Relaxed structures from a DFT study of CH3NCNCH3 adsorbed on Si-terminated CoSi2(111) precovered with 5.4 Cl per nm²

They can include metastable forms and reference structures, such as a clean host or a free molecule. Learned potentials proposed many of the starting structures, and made any amorphous part.

A slab (Cl6Co36Si72), relaxed in rev-vdW-DF2 with the first 54 atoms held:
114
Lattice="11.3475 0 0 -5.6737 9.8272 0 0 0 27.5" pbc="T T F"
Si 0 2.184 6
Si 3.783 2.184 6
Si 7.565 2.184 6
Si -1.891 5.46 6
Si 1.891 5.46 6
Si 5.674 5.46 6
Si -3.782 8.735 6
Si 0 8.735 6
Si 3.783 8.735 6
Co 1.891 1.092 6.772
Co 5.674 1.092 6.772
Co 9.456 1.092 6.772
Co 0 4.368 6.772
Co 3.783 4.368 6.772
Co 7.565 4.368 6.772
Co -1.891 7.643 6.772
Co 1.891 7.643 6.772
Co 5.674 7.643 6.772
Si 0 0 7.544
Si 3.783 0 7.544
Si 7.565 0 7.544
Si -1.891 3.276 7.544
Si 1.891 3.276 7.544
Si 5.674 3.276 7.544
Si -3.783 6.552 7.544
Si 0 6.552 7.544
Si 3.783 6.552 7.544
Si 1.891 1.092 9.088
Si 5.674 1.092 9.088
Si 9.456 1.092 9.088
Si 0 4.368 9.088
Si 3.783 4.368 9.088
Si 7.565 4.368 9.088
Si -1.891 7.643 9.088
Si 1.891 7.643 9.088
Si 5.674 7.643 9.088
Co 0 0 9.861
Co 3.783 0 9.861
Co 7.565 0 9.861
Co -1.891 3.276 9.861
Co 1.891 3.276 9.861
Co 5.674 3.276 9.861
Co -3.783 6.552 9.861
Co 0 6.552 9.861
Co 3.783 6.552 9.861
Si 0 2.184 10.633
Si 3.783 2.184 10.633
Si 7.565 2.184 10.633
Si -1.891 5.46 10.633
Si 1.891 5.46 10.633
Si 5.674 5.46 10.633
Si -3.782 8.735 10.633
Si 0 8.735 10.633
Si 3.783 8.735 10.633
Si 3.799 0.003 12.175
Si 7.577 0.011 12.181
Si 1.904 3.246 12.187
Si 5.691 3.247 12.189
Si 9.456 3.245 12.188
Si -3.773 6.538 12.184
Si -0.012 6.549 12.171
Si 3.808 6.546 12.18
Si -5.657 9.821 12.171
Co 1.896 5.454 12.905
Co -3.767 8.741 12.926
Co 0.009 8.747 12.949
Co 3.805 8.742 12.931
Co 0.011 2.153 12.963
Co 3.794 2.163 12.989
Co 7.572 2.173 13.01
Co -1.905 5.434 12.958
Co 5.697 5.436 12.959
Si 0.004 4.356 13.628
Si 3.788 4.359 13.644
Si 1.902 7.642 13.622
Si 1.901 1.076 13.736
Si 9.456 1.084 13.745
Si -1.882 7.637 13.65
Si 5.693 7.635 13.658
Si 5.677 1.089 13.771
Si 7.56 4.348 13.774
Si 1.855 5.465 15.203
Si -3.75 8.703 15.197
Si 0.03 8.696 15.244
Si 3.821 8.704 15.208
Si 0.032 2.118 15.25
Si 3.783 2.153 15.305
Si 7.565 2.164 15.319
Si -1.911 5.442 15.264
Si 5.673 5.42 15.277
Co -0.011 4.342 15.896
Co 3.727 4.371 15.907
Co -1.864 7.613 15.939
Co 1.917 7.62 15.896
Co 5.695 7.615 15.959
Co 1.865 1.049 16.09
Co 5.65 1.086 16.112
Co 9.441 1.073 16.086
Co 7.521 4.357 16.128
Si -1.834 3.285 16.582
Si 1.843 3.326 16.573
Si -3.777 6.616 16.628
Si 3.767 6.554 16.599
Si -1.883 9.733 16.611
Si 1.902 9.728 16.585
Si 5.676 9.731 16.605
Si 5.551 3.324 16.747
Si 0.027 6.519 16.726
Cl 6.508 0.507 18.358
Cl 2.696 0.557 18.374
Cl 10.268 0.601 18.361
Cl 8.493 3.887 18.375
Cl 5.136 3.583 18.802
Cl 0.02 6.531 18.828

A slab (Cl6Co36Si72), relaxed in rev-vdW-DF2 with the first 54 atoms held:
114
Lattice="11.3475 0 0 -5.6737 9.8272 0 0 0 27.5" pbc="T T F"
Si 0 2.184 6
Si 3.783 2.184 6
Si 7.565 2.184 6
Si -1.891 5.46 6
Si 1.891 5.46 6
Si 5.674 5.46 6
Si -3.782 8.735 6
Si 0 8.735 6
Si 3.783 8.735 6
Co 1.891 1.092 6.772
Co 5.674 1.092 6.772
Co 9.456 1.092 6.772
Co 0 4.368 6.772
Co 3.783 4.368 6.772
Co 7.565 4.368 6.772
Co -1.891 7.643 6.772
Co 1.891 7.643 6.772
Co 5.674 7.643 6.772
Si 0 0 7.544
Si 3.783 0 7.544
Si 7.565 0 7.544
Si -1.891 3.276 7.544
Si 1.891 3.276 7.544
Si 5.674 3.276 7.544
Si -3.783 6.552 7.544
Si 0 6.552 7.544
Si 3.783 6.552 7.544
Si 1.891 1.092 9.088
Si 5.674 1.092 9.088
Si 9.456 1.092 9.088
Si 0 4.368 9.088
Si 3.783 4.368 9.088
Si 7.565 4.368 9.088
Si -1.891 7.643 9.088
Si 1.891 7.643 9.088
Si 5.674 7.643 9.088
Co 0 0 9.861
Co 3.783 0 9.861
Co 7.565 0 9.861
Co -1.891 3.276 9.861
Co 1.891 3.276 9.861
Co 5.674 3.276 9.861
Co -3.783 6.552 9.861
Co 0 6.552 9.861
Co 3.783 6.552 9.861
Si 0 2.184 10.633
Si 3.783 2.184 10.633
Si 7.565 2.184 10.633
Si -1.891 5.46 10.633
Si 1.891 5.46 10.633
Si 5.674 5.46 10.633
Si -3.782 8.735 10.633
Si 0 8.735 10.633
Si 3.783 8.735 10.633
Si 3.741 0.025 12.183
Si -1.848 3.258 12.158
Si 1.936 3.261 12.2
Si 5.632 3.3 12.183
Si 0.043 6.534 12.158
Si 3.828 6.537 12.2
Si 7.523 6.576 12.183
Si -5.628 9.812 12.2
Si 1.934 9.81 12.158
Co 0.035 2.179 12.946
Co 7.585 2.179 12.87
Co -1.871 5.455 12.87
Co 1.926 5.455 12.946
Co 0.02 8.73 12.87
Co 3.817 8.731 12.946
Co 3.784 2.184 13.137
Co 5.675 5.459 13.137
Co -3.781 8.735 13.137
Si 5.716 1.074 13.52
Si 7.608 4.35 13.52
Si -1.849 7.625 13.52
Si 9.458 1.107 13.645
Si 0.002 4.383 13.645
Si 1.893 7.659 13.645
Si 1.848 1.113 13.841
Si 3.739 4.388 13.84
Si 5.631 7.664 13.84
Si -0.144 2.311 15.233
Si 7.407 2.266 15.16
Si -2.049 5.542 15.16
Si 1.748 5.586 15.233
Si -0.158 8.818 15.16
Si 3.639 8.862 15.233
Si 3.547 2.313 15.466
Si 5.439 5.589 15.466
Si -4.018 8.864 15.466
Co 5.477 1.189 15.735
Co 7.368 4.465 15.735
Co -2.088 7.74 15.735
Co 9.27 1.237 15.945
Co -0.186 4.513 15.945
Co 1.705 7.788 15.945
Co 1.667 1.18 16.195
Co 3.558 4.456 16.195
Co 5.449 7.732 16.195
Si 7.358 0.139 16.542
Si 9.249 3.414 16.542
Si -0.207 6.69 16.542
Si 3.685 0.029 16.671
Si 11.057 0.167 16.689
Si 5.576 3.305 16.671
Si 1.601 3.443 16.689
Si 7.468 6.581 16.671
Si 3.492 6.718 16.689
Cl 1.584 2.196 18.45
Cl 3.475 5.472 18.45
Cl 5.366 8.748 18.45
Cl 5.882 3.052 18.727
Cl -3.574 6.327 18.727
Cl -1.683 9.604 18.727

A slab (Cl6Co36Si72), relaxed in rev-vdW-DF2 with the first 54 atoms held:
114
Lattice="11.3475 0 0 -5.6737 9.8272 0 0 0 27.5" pbc="T T F"
Si 0 2.184 6
Si 3.783 2.184 6
Si 7.565 2.184 6
Si -1.891 5.46 6
Si 1.891 5.46 6
Si 5.674 5.46 6
Si -3.782 8.735 6
Si 0 8.735 6
Si 3.783 8.735 6
Co 1.891 1.092 6.772
Co 5.674 1.092 6.772
Co 9.456 1.092 6.772
Co 0 4.368 6.772
Co 3.783 4.368 6.772
Co 7.565 4.368 6.772
Co -1.891 7.643 6.772
Co 1.891 7.643 6.772
Co 5.674 7.643 6.772
Si 0 0 7.544
Si 3.783 0 7.544
Si 7.565 0 7.544
Si -1.891 3.276 7.544
Si 1.891 3.276 7.544
Si 5.674 3.276 7.544
Si -3.783 6.552 7.544
Si 0 6.552 7.544
Si 3.783 6.552 7.544
Si 1.891 1.092 9.088
Si 5.674 1.092 9.088
Si 9.456 1.092 9.088
Si 0 4.368 9.088
Si 3.783 4.368 9.088
Si 7.565 4.368 9.088
Si -1.891 7.643 9.088
Si 1.891 7.643 9.088
Si 5.674 7.643 9.088
Co 0 0 9.861
Co 3.783 0 9.861
Co 7.565 0 9.861
Co -1.891 3.276 9.861
Co 1.891 3.276 9.861
Co 5.674 3.276 9.861
Co -3.783 6.552 9.861
Co 0 6.552 9.861
Co 3.783 6.552 9.861
Si 0 2.184 10.633
Si 3.783 2.184 10.633
Si 7.565 2.184 10.633
Si -1.891 5.46 10.633
Si 1.891 5.46 10.633
Si 5.674 5.46 10.633
Si -3.782 8.735 10.633
Si 0 8.735 10.633
Si 3.783 8.735 10.633
Si 0.029 0.005 12.175
Si 3.773 0.011 12.18
Si -1.861 3.265 12.18
Si 1.918 3.264 12.19
Si 5.66 3.272 12.178
Si 0.021 6.535 12.179
Si 3.795 6.538 12.172
Si -3.785 6.556 12.175
Si 1.902 9.824 12.169
Co 7.578 2.181 12.92
Co -1.881 5.452 12.933
Co 0.008 8.729 12.917
Co 3.787 8.742 12.923
Co 0.031 2.18 12.972
Co 3.775 2.184 13.03
Co 5.666 5.449 12.993
Co 1.915 5.452 12.956
Co -3.775 8.748 13.021
Si 5.683 1.088 13.615
Si 9.467 1.099 13.65
Si 7.568 4.364 13.624
Si -1.88 7.643 13.622
Si 5.662 7.649 13.618
Si 1.899 7.65 13.648
Si 0.015 4.37 13.67
Si 1.89 1.09 13.805
Si 3.779 4.362 13.774
Si 7.544 2.188 15.22
Si -1.907 5.458 15.24
Si 1.888 5.52 15.241
Si -0.021 8.735 15.216
Si 3.766 8.805 15.213
Si -0.005 2.196 15.28
Si 5.64 5.442 15.32
Si 3.736 2.216 15.365
Si -3.807 8.779 15.379
Co 5.646 1.089 15.866
Co 9.436 1.137 15.944
Co 7.549 4.364 15.883
Co -1.909 7.632 15.875
Co 5.634 7.642 15.862
Co 1.878 7.694 15.948
Co -0.009 4.411 15.968
Co 3.741 4.384 16.123
Co 1.845 1.088 16.163
Si 7.539 0.032 16.578
Si -1.907 3.305 16.597
Si 1.813 3.347 16.627
Si 7.536 6.549 16.646
Si -0.011 6.584 16.59
Si 3.749 6.668 16.593
Si 5.698 3.237 16.68
Si -1.859 9.784 16.693
Si 5.57 9.781 16.72
Cl 1.83 2.162 18.404
Cl 3.696 5.435 18.361
Cl 5.955 2.957 18.74
Cl 7.594 6.429 18.73
Cl -1.588 9.485 18.748
Cl 5.314 9.436 18.777

A slab (Cl6Co36Si72), relaxed in rev-vdW-DF2 with the first 54 atoms held:
114
Lattice="11.3475 0 0 -5.6737 9.8272 0 0 0 27.5" pbc="T T F"
Si 0 2.184 6
Si 3.783 2.184 6
Si 7.565 2.184 6
Si -1.891 5.46 6
Si 1.891 5.46 6
Si 5.674 5.46 6
Si -3.782 8.735 6
Si 0 8.735 6
Si 3.783 8.735 6
Co 1.891 1.092 6.772
Co 5.674 1.092 6.772
Co 9.456 1.092 6.772
Co 0 4.368 6.772
Co 3.783 4.368 6.772
Co 7.565 4.368 6.772
Co -1.891 7.643 6.772
Co 1.891 7.643 6.772
Co 5.674 7.643 6.772
Si 0 0 7.544
Si 3.783 0 7.544
Si 7.565 0 7.544
Si -1.891 3.276 7.544
Si 1.891 3.276 7.544
Si 5.674 3.276 7.544
Si -3.783 6.552 7.544
Si 0 6.552 7.544
Si 3.783 6.552 7.544
Si 1.891 1.092 9.088
Si 5.674 1.092 9.088
Si 9.456 1.092 9.088
Si 0 4.368 9.088
Si 3.783 4.368 9.088
Si 7.565 4.368 9.088
Si -1.891 7.643 9.088
Si 1.891 7.643 9.088
Si 5.674 7.643 9.088
Co 0 0 9.861
Co 3.783 0 9.861
Co 7.565 0 9.861
Co -1.891 3.276 9.861
Co 1.891 3.276 9.861
Co 5.674 3.276 9.861
Co -3.783 6.552 9.861
Co 0 6.552 9.861
Co 3.783 6.552 9.861
Si 0 2.184 10.633
Si 3.783 2.184 10.633
Si 7.565 2.184 10.633
Si -1.891 5.46 10.633
Si 1.891 5.46 10.633
Si 5.674 5.46 10.633
Si -3.782 8.735 10.633
Si 0 8.735 10.633
Si 3.783 8.735 10.633
Si 0.01 0.003 12.171
Si 3.769 0.011 12.181
Si 7.558 0.006 12.181
Si 1.901 3.279 12.171
Si 5.66 3.287 12.181
Si 9.449 3.282 12.181
Si -0.007 6.558 12.181
Si 3.792 6.555 12.171
Si 7.551 6.563 12.181
Co 0.011 2.19 12.925
Co 1.902 5.465 12.925
Co 3.794 8.741 12.925
Co 3.777 2.193 12.991
Co 7.549 2.195 12.954
Co -1.907 5.471 12.953
Co 5.668 5.469 12.991
Co -3.788 8.745 12.991
Co -0.016 8.747 12.953
Si 1.88 1.105 13.73
Si 5.662 1.101 13.725
Si 9.46 1.107 13.665
Si 0.004 4.383 13.665
Si 3.771 4.38 13.73
Si 7.553 4.377 13.725
Si -1.903 7.652 13.725
Si 1.895 7.658 13.665
Si 5.662 7.656 13.73
Si -0.019 2.235 15.191
Si 7.543 2.192 15.237
Si -1.913 5.468 15.237
Si 1.873 5.511 15.191
Si -0.022 8.744 15.237
Si 3.764 8.787 15.191
Si 3.736 2.243 15.27
Si 5.627 5.518 15.27
Si -3.829 8.794 15.27
Co 9.432 1.132 15.974
Co -0.025 4.408 15.974
Co 1.867 7.684 15.974
Co 1.85 1.106 16.088
Co 5.647 1.068 16.059
Co 7.538 4.344 16.059
Co 3.741 4.381 16.088
Co -1.918 7.62 16.059
Co 5.632 7.657 16.088
Si 3.755 0.006 16.549
Si 5.646 3.282 16.548
Si 7.537 6.558 16.549
Si 11.256 0.077 16.618
Si -1.845 3.254 16.617
Si 1.8 3.353 16.618
Si 0.046 6.529 16.617
Si 3.691 6.628 16.618
Si 1.937 9.805 16.617
Cl 1.851 2.046 18.366
Cl 5.675 2.112 18.364
Cl 3.743 5.322 18.366
Cl 7.566 5.388 18.364
Cl 5.634 8.598 18.366
Cl -1.89 8.664 18.364

A slab (C3Cl6Co36H6N2Si72), relaxed in rev-vdW-DF2 with the first 54 atoms held:
125
Lattice="11.3475 0 0 -5.6737 9.8272 0 0 0 27.5" pbc="T T F"
Si 0 2.184 6
Si 3.783 2.184 6
Si 7.565 2.184 6
Si -1.891 5.46 6
Si 1.891 5.46 6
Si 5.674 5.46 6
Si -3.782 8.735 6
Si 0 8.735 6
Si 3.783 8.735 6
Co 1.891 1.092 6.772
Co 5.674 1.092 6.772
Co 9.456 1.092 6.772
Co 0 4.368 6.772
Co 3.783 4.368 6.772
Co 7.565 4.368 6.772
Co -1.891 7.643 6.772
Co 1.891 7.643 6.772
Co 5.674 7.643 6.772
Si 0 0 7.544
Si 3.783 0 7.544
Si 7.565 0 7.544
Si -1.891 3.276 7.544
Si 1.891 3.276 7.544
Si 5.674 3.276 7.544
Si -3.783 6.552 7.544
Si 0 6.552 7.544
Si 3.783 6.552 7.544
Si 1.891 1.092 9.088
Si 5.674 1.092 9.088
Si 9.456 1.092 9.088
Si 0 4.368 9.088
Si 3.783 4.368 9.088
Si 7.565 4.368 9.088
Si -1.891 7.643 9.088
Si 1.891 7.643 9.088
Si 5.674 7.643 9.088
Co 0 0 9.861
Co 3.783 0 9.861
Co 7.565 0 9.861
Co -1.891 3.276 9.861
Co 1.891 3.276 9.861
Co 5.674 3.276 9.861
Co -3.783 6.552 9.861
Co 0 6.552 9.861
Co 3.783 6.552 9.861
Si 0 2.184 10.633
Si 3.783 2.184 10.633
Si 7.565 2.184 10.633
Si -1.891 5.46 10.633
Si 1.891 5.46 10.633
Si 5.674 5.46 10.633
Si -3.782 8.735 10.633
Si 0 8.735 10.633
Si 3.783 8.735 10.633
Si 1.893 3.261 12.133
Si 5.673 3.25 12.148
Si 9.446 3.253 12.141
Si 0.001 6.537 12.132
Si 3.773 6.538 12.139
Si 7.554 6.529 12.134
Si -1.894 9.811 12.131
Si 1.888 9.809 12.138
Si 5.662 9.805 12.138
Co -0.02 2.157 13.01
Co 3.767 2.158 13.022
Co 7.563 2.157 13.044
Co -1.915 5.434 13.003
Co 1.875 5.437 13.024
Co 5.652 5.433 13.011
Co -3.807 8.705 13.008
Co -0.015 8.716 13.022
Co 3.765 8.721 13.039
Si 1.889 1.071 13.514
Si 5.67 1.078 13.548
Si -0.009 4.361 13.516
Si 7.561 4.358 13.549
Si -1.895 7.628 13.513
Si 1.886 7.627 13.542
Si 5.663 7.628 13.537
Si 9.464 1.077 13.574
Si 3.774 4.355 13.557
Si 0.737 2.594 15.205
Si -1.19 5.887 15.239
Si -3.035 9.114 15.23
Si 4.474 2.572 15.273
Si 8.302 2.567 15.264
Si 2.593 5.855 15.306
Si 6.375 5.872 15.255
Si 0.716 9.134 15.28
Si 4.501 9.136 15.285
Co 2.602 1.475 15.607
Co 6.407 1.51 15.65
Co 0.701 4.77 15.609
Co 6.425 8.05 15.62
Co -1.15 8.054 15.599
Co 2.627 8.052 15.618
Co 4.509 4.772 15.668
Co 8.284 4.779 15.66
Co 10.241 1.524 15.78
Si 0.797 0.325 16.548
Si 6.389 3.679 16.467
Si -1.186 3.769 16.546
Si 4.508 0.398 16.602
Si 8.257 0.374 16.596
Si 2.6 3.671 16.587
Si -3.044 6.968 16.597
Si 0.727 6.962 16.604
Si 4.521 6.969 16.608
C -0.651 1.783 17.654
N 0.147 0.827 18.153
N -1.077 2.953 18.153
Cl 4.422 0.389 18.687
Cl 8.145 0.353 18.691
Cl 2.581 3.639 18.684
Cl -3.076 6.912 18.696
Cl 0.67 6.883 18.686
Cl 4.505 6.987 18.693
C 0.605 0.622 19.529
C -1.012 3.456 19.527
H -4.379 9.596 19.526
H -1.677 4.327 19.595
H 0.009 3.768 19.79
H 1.134 1.504 19.915
H 11.094 0.375 20.169
H -1.369 2.685 20.221

A slab (C3Cl6Co36H6N2Si72), relaxed in rev-vdW-DF2 with the first 54 atoms held:
125
Lattice="11.3475 0 0 -5.6737 9.8272 0 0 0 27.5" pbc="T T F"
Si 0 2.184 6
Si 3.783 2.184 6
Si 7.565 2.184 6
Si -1.891 5.46 6
Si 1.891 5.46 6
Si 5.674 5.46 6
Si -3.782 8.735 6
Si 0 8.735 6
Si 3.783 8.735 6
Co 1.891 1.092 6.772
Co 5.674 1.092 6.772
Co 9.456 1.092 6.772
Co 0 4.368 6.772
Co 3.783 4.368 6.772
Co 7.565 4.368 6.772
Co -1.891 7.643 6.772
Co 1.891 7.643 6.772
Co 5.674 7.643 6.772
Si 0 0 7.544
Si 3.783 0 7.544
Si 7.565 0 7.544
Si -1.891 3.276 7.544
Si 1.891 3.276 7.544
Si 5.674 3.276 7.544
Si -3.783 6.552 7.544
Si 0 6.552 7.544
Si 3.783 6.552 7.544
Si 1.891 1.092 9.088
Si 5.674 1.092 9.088
Si 9.456 1.092 9.088
Si 0 4.368 9.088
Si 3.783 4.368 9.088
Si 7.565 4.368 9.088
Si -1.891 7.643 9.088
Si 1.891 7.643 9.088
Si 5.674 7.643 9.088
Co 0 0 9.861
Co 3.783 0 9.861
Co 7.565 0 9.861
Co -1.891 3.276 9.861
Co 1.891 3.276 9.861
Co 5.674 3.276 9.861
Co -3.783 6.552 9.861
Co 0 6.552 9.861
Co 3.783 6.552 9.861
Si 0 2.184 10.633
Si 3.783 2.184 10.633
Si 7.565 2.184 10.633
Si -1.891 5.46 10.633
Si 1.891 5.46 10.633
Si 5.674 5.46 10.633
Si -3.782 8.735 10.633
Si 0 8.735 10.633
Si 3.783 8.735 10.633
Si 0.019 0.008 12.139
Si 3.796 0.007 12.134
Si 7.572 0.007 12.139
Si -1.877 3.285 12.142
Si 1.906 3.292 12.132
Si 5.686 3.291 12.131
Si -3.766 6.573 12.141
Si 0.012 6.573 12.142
Si 3.796 6.572 12.137
Co 0.016 2.211 13.006
Co 3.795 2.212 13.009
Co 7.574 2.209 13.003
Co -1.879 5.488 13.019
Co 1.903 5.495 13.017
Co 5.687 5.493 13.018
Co -3.762 8.755 13.045
Co 0.002 8.755 13.043
Co 3.794 8.768 13.012
Si 1.903 1.104 13.526
Si 5.682 1.104 13.525
Si 9.466 1.101 13.543
Si 0.021 4.377 13.532
Si 3.792 4.38 13.52
Si 7.564 4.375 13.534
Si 1.906 7.661 13.547
Si 5.678 7.66 13.547
Si -1.881 7.647 13.58
Si -1.879 4.638 15.194
Si 1.937 4.629 15.247
Si 5.652 4.63 15.249
Si 0.032 1.375 15.261
Si 3.796 1.362 15.261
Si 7.56 1.377 15.259
Si -3.769 7.915 15.289
Si 0.01 7.916 15.289
Si 3.795 7.941 15.294
Co 1.905 0.253 15.607
Co 5.689 0.254 15.605
Co 3.795 3.514 15.603
Co 1.918 6.801 15.63
Co 5.673 6.801 15.629
Co 9.47 0.29 15.655
Co 0.018 3.556 15.652
Co 7.573 3.558 15.657
Co -1.878 6.763 15.788
Si 9.471 2.471 16.462
Si 0.115 5.718 16.547
Si 1.918 2.433 16.598
Si 5.676 2.435 16.601
Si 3.796 5.708 16.603
Si 7.477 5.719 16.55
Si 1.9 8.989 16.605
Si 5.692 8.987 16.604
Si -1.877 9.052 16.599
C -1.877 6.233 17.659
N -3.104 6.011 18.157
N -0.654 5.999 18.156
Cl 1.853 2.526 18.685
Cl 5.749 2.524 18.687
Cl 3.8 5.731 18.698
Cl 1.888 9.011 18.689
Cl 5.714 9.009 18.688
Cl -1.871 9.165 18.69
C -0.265 5.611 19.514
H 6.753 5.572 19.54
C 7.847 5.651 19.52
H 0.828 5.692 19.583
H -0.555 4.573 19.738
H 8.276 4.687 19.83
H -0.713 6.298 20.243
H -3.196 6.444 20.216

A slab (C3Cl6Co36H6N2Si72), relaxed in rev-vdW-DF2 with the first 54 atoms held:
125
Lattice="11.3475 0 0 -5.6737 9.8272 0 0 0 27.5" pbc="T T F"
Si 0 2.184 6
Si 3.783 2.184 6
Si 7.565 2.184 6
Si -1.891 5.46 6
Si 1.891 5.46 6
Si 5.674 5.46 6
Si -3.782 8.735 6
Si 0 8.735 6
Si 3.783 8.735 6
Co 1.891 1.092 6.772
Co 5.674 1.092 6.772
Co 9.456 1.092 6.772
Co 0 4.368 6.772
Co 3.783 4.368 6.772
Co 7.565 4.368 6.772
Co -1.891 7.643 6.772
Co 1.891 7.643 6.772
Co 5.674 7.643 6.772
Si 0 0 7.544
Si 3.783 0 7.544
Si 7.565 0 7.544
Si -1.891 3.276 7.544
Si 1.891 3.276 7.544
Si 5.674 3.276 7.544
Si -3.783 6.552 7.544
Si 0 6.552 7.544
Si 3.783 6.552 7.544
Si 1.891 1.092 9.088
Si 5.674 1.092 9.088
Si 9.456 1.092 9.088
Si 0 4.368 9.088
Si 3.783 4.368 9.088
Si 7.565 4.368 9.088
Si -1.891 7.643 9.088
Si 1.891 7.643 9.088
Si 5.674 7.643 9.088
Co 0 0 9.861
Co 3.783 0 9.861
Co 7.565 0 9.861
Co -1.891 3.276 9.861
Co 1.891 3.276 9.861
Co 5.674 3.276 9.861
Co -3.783 6.552 9.861
Co 0 6.552 9.861
Co 3.783 6.552 9.861
Si 0 2.184 10.633
Si 3.783 2.184 10.633
Si 7.565 2.184 10.633
Si -1.891 5.46 10.633
Si 1.891 5.46 10.633
Si 5.674 5.46 10.633
Si -3.782 8.735 10.633
Si 0 8.735 10.633
Si 3.783 8.735 10.633
Si 5.665 3.25 12.139
Si 1.892 3.261 12.137
Si 9.45 3.257 12.137
Si -0.002 6.538 12.132
Si 3.77 6.533 12.139
Si 7.553 6.529 12.131
Si -1.891 9.81 12.133
Si 1.886 9.808 12.144
Si 5.667 9.807 12.138
Co -0.02 2.159 13.018
Co 3.769 2.154 13.029
Co 7.557 2.16 13.027
Co -1.916 5.436 13.011
Co 1.869 5.442 13.027
Co 5.643 5.428 13.008
Co -3.804 8.704 13.011
Co -0.011 8.716 13.028
Co 3.77 8.719 13.027
Si 1.892 1.071 13.523
Si -0.008 4.362 13.525
Si 7.55 4.36 13.53
Si -1.895 7.63 13.515
Si 5.669 7.616 13.53
Si 5.669 1.086 13.557
Si 9.46 1.082 13.558
Si 3.771 4.351 13.554
Si 1.893 7.625 13.554
Si 0.748 2.6 15.213
Si 8.285 2.606 15.247
Si -1.175 5.894 15.24
Si -3.035 9.116 15.238
Si 4.522 9.128 15.246
Si 4.486 2.579 15.314
Si 2.597 5.851 15.311
Si 6.381 5.853 15.274
Si 0.708 9.131 15.251
Co 2.606 1.476 15.622
Co 0.703 4.77 15.625
Co 4.509 4.774 15.633
Co 8.301 4.799 15.61
Co 6.429 8.043 15.61
Co -1.148 8.057 15.602
Co 6.419 1.507 15.665
Co 10.242 1.53 15.741
Co 2.637 8.059 15.66
Si 8.248 0.378 16.45
Si 0.783 0.323 16.541
Si -1.206 3.768 16.543
Si 4.513 0.397 16.611
Si 2.617 3.68 16.6
Si 6.416 3.705 16.605
Si -3.041 6.962 16.6
Si 0.722 6.961 16.611
Si 4.538 6.957 16.605
C -0.711 1.758 17.64
N 0.091 0.803 18.142
N -1.143 2.924 18.144
Cl 4.465 0.384 18.696
Cl 2.576 3.643 18.694
Cl 6.45 3.641 18.691
Cl -3.06 6.949 18.694
Cl 0.694 6.921 18.696
Cl 4.503 7.018 18.69
C 0.58 0.626 19.512
C -1.058 3.441 19.514
H -4.376 9.623 19.504
H -1.792 4.252 19.609
H -0.054 3.836 19.726
H 1.086 1.529 19.88
H 11.094 0.355 20.175
H -1.314 2.652 20.232

A slab (Cl6Co36Si72), relaxed in rev-vdW-DF2 with the first 54 atoms held:
114
Lattice="11.3475 0 0 -5.6737 9.8272 0 0 0 27.5" pbc="T T F"
Si 0 2.184 6
Si 3.783 2.184 6
Si 7.565 2.184 6
Si -1.891 5.46 6
Si 1.891 5.46 6
Si 5.674 5.46 6
Si -3.782 8.735 6
Si 0 8.735 6
Si 3.783 8.735 6
Co 1.891 1.092 6.772
Co 5.674 1.092 6.772
Co 9.456 1.092 6.772
Co 0 4.368 6.772
Co 3.783 4.368 6.772
Co 7.565 4.368 6.772
Co -1.891 7.643 6.772
Co 1.891 7.643 6.772
Co 5.674 7.643 6.772
Si 0 0 7.544
Si 3.783 0 7.544
Si 7.565 0 7.544
Si -1.891 3.276 7.544
Si 1.891 3.276 7.544
Si 5.674 3.276 7.544
Si -3.783 6.552 7.544
Si 0 6.552 7.544
Si 3.783 6.552 7.544
Si 1.891 1.092 9.088
Si 5.674 1.092 9.088
Si 9.456 1.092 9.088
Si 0 4.368 9.088
Si 3.783 4.368 9.088
Si 7.565 4.368 9.088
Si -1.891 7.643 9.088
Si 1.891 7.643 9.088
Si 5.674 7.643 9.088
Co 0 0 9.861
Co 3.783 0 9.861
Co 7.565 0 9.861
Co -1.891 3.276 9.861
Co 1.891 3.276 9.861
Co 5.674 3.276 9.861
Co -3.783 6.552 9.861
Co 0 6.552 9.861
Co 3.783 6.552 9.861
Si 0 2.184 10.633
Si 3.783 2.184 10.633
Si 7.565 2.184 10.633
Si -1.891 5.46 10.633
Si 1.891 5.46 10.633
Si 5.674 5.46 10.633
Si -3.782 8.735 10.633
Si 0 8.735 10.633
Si 3.783 8.735 10.633
Si 1.896 3.262 12.134
Si 5.67 3.255 12.149
Si 9.444 3.252 12.146
Si 0.002 6.537 12.135
Si 3.775 6.532 12.14
Si 7.55 6.527 12.138
Si -1.894 9.812 12.133
Si 1.882 9.805 12.139
Si 5.66 9.801 12.144
Co -0.015 2.158 12.99
Co 3.765 2.158 13.018
Co 7.553 2.155 13.026
Co -1.913 5.432 12.991
Co 1.875 5.434 13.02
Co 5.657 5.435 13.026
Co -3.808 8.706 13.001
Co -0.024 8.711 13.025
Co 3.759 8.712 13.027
Si 1.889 1.071 13.519
Si -0.007 4.358 13.519
Si -1.902 7.623 13.514
Si 1.88 7.625 13.545
Si 5.668 1.073 13.552
Si 9.459 1.073 13.564
Si 3.775 4.354 13.556
Si 7.563 4.355 13.562
Si 5.662 7.628 13.552
Si 0.702 2.574 15.211
Si -1.214 5.858 15.244
Si -3.07 9.105 15.24
Si 8.263 2.548 15.251
Si 4.459 2.558 15.268
Si 2.576 5.845 15.302
Si 6.359 5.862 15.279
Si 0.698 9.122 15.297
Si 4.465 9.114 15.276
Co 2.585 1.472 15.629
Co 0.69 4.755 15.627
Co -1.176 8.037 15.599
Co 2.599 8.037 15.627
Co 6.381 1.49 15.663
Co 10.179 1.491 15.711
Co 4.491 4.757 15.669
Co 8.268 4.75 15.696
Co 6.392 8.05 15.658
Si 0.714 0.383 16.475
Si -1.184 3.67 16.478
Si 6.359 3.656 16.485
Si 4.486 0.381 16.61
Si 8.267 0.38 16.629
Si 2.588 3.664 16.602
Si -3.063 6.957 16.609
Si 0.705 6.953 16.61
Si 4.482 6.951 16.623
Cl 4.425 0.373 18.68
Cl 8.252 0.405 18.704
Cl 2.498 3.598 18.674
Cl -3.111 6.895 18.682
Cl 0.654 6.889 18.678
Cl 4.463 6.921 18.694
